Computed properties of Pb2Ge3O8 (C2/m)

This crystal was modelled from Pb2Ti3O8 (C2/m; itself a constructed crystal) by replacing Ti by Ge.

Method
The geometry is from r2SCAN (VASP, 520 eV cutoff) under symmetry constraints. Single-point runs followed with the hybrid HSE06 (VASP). Values from PBEsol (Quantum ESPRESSO) and the machine-learned potential SevenNet-l3i5 follow a separate relaxation.

Computing times, on virtual CPUs of a shared AMD EPYC server
Method | k-points | One run
r2SCAN (VASP) | 6×6×6 | not given
PBEsol (Quantum ESPRESSO) | 6×6×6 | 4 min on 8 CPUs
HSE06 (VASP) | 3×3×3 | not given
HSE06+BSE (VASP) | 5×5×5 | not given
SevenNet-l3i5 | n/a | 1.3 s on 1 CPU
One run is the wall time to compute the 13-atom cell from scratch, at fixed geometry with those k-points, plus any analysis of its bands, orbitals and charges, which differs between methods. The time of a method with +BSE in its name includes its semilocal bands and screening, but not the run whose gap it borrows.

Spin-orbit coupling is left out of the properties listed below, though the crystal holds Pb.

Structure
{"space_group": "C2/m (No. 12)", "abc_angstrom": [12.935, 5.833, 4.986], "angles": [90, 109.3, 90], "sites": [["O", "4i", 0.0815, 0, 0.3971], ["O", "4i", 0.4094, 0, 0.5395], ["O", "8j", 0.4187, 0.2731, 0.113], ["Ge", "2a", 0, 0, 0], ["Ge", "4h", 0, 0.2558, 0.5], ["Pb", "4i", 0.6922, 0, 0.1571]]}

Ge has 6 O at 1.88 to 1.99 Å; Pb has 3 O at 2.27 to 2.31 Å.

Properties
Property | Method and value
Band gap (eV) | r2SCAN gives 3.65, HSE06 gives 4.41, PBEsol gives 2.98
Formation energy (eV/atom) | r2SCAN gives −1.697, PBEsol gives −1.597
Volume per atom (Å³) | r2SCAN gives 13.66, PBEsol gives 13.44, SevenNet-l3i5 gives 14.32
Bulk modulus (GPa) | SevenNet-l3i5 gives 53
Harmonic-mean electron mass (m_e) | r2SCAN gives 1.495, PBEsol gives 0.498

In r2SCAN the gap is indirect; the valence edge is mainly O p; the conduction edge is mainly Pb p and O p. Excitons were added by the Bethe-Salpeter equation (HSE06+BSE, in VASP), on r2SCAN bands moved rigidly to the gap of HSE06. The equation's k-mesh and limited bands can put its refractive index 5% off, or 10% near the absorption edge. HSE06's gap is often 1 to 3 eV too narrow in a wide-gap crystal, and about 1 eV in a thin film, which puts the excitons too low by as much, and an index up to 15% too high. In HSE06+BSE, the mean refractive index at 589 nm is 2.19.

Stability
At 0 K, SevenNet-l3i5 finds no imaginary vibration in a supercell of 26 atoms.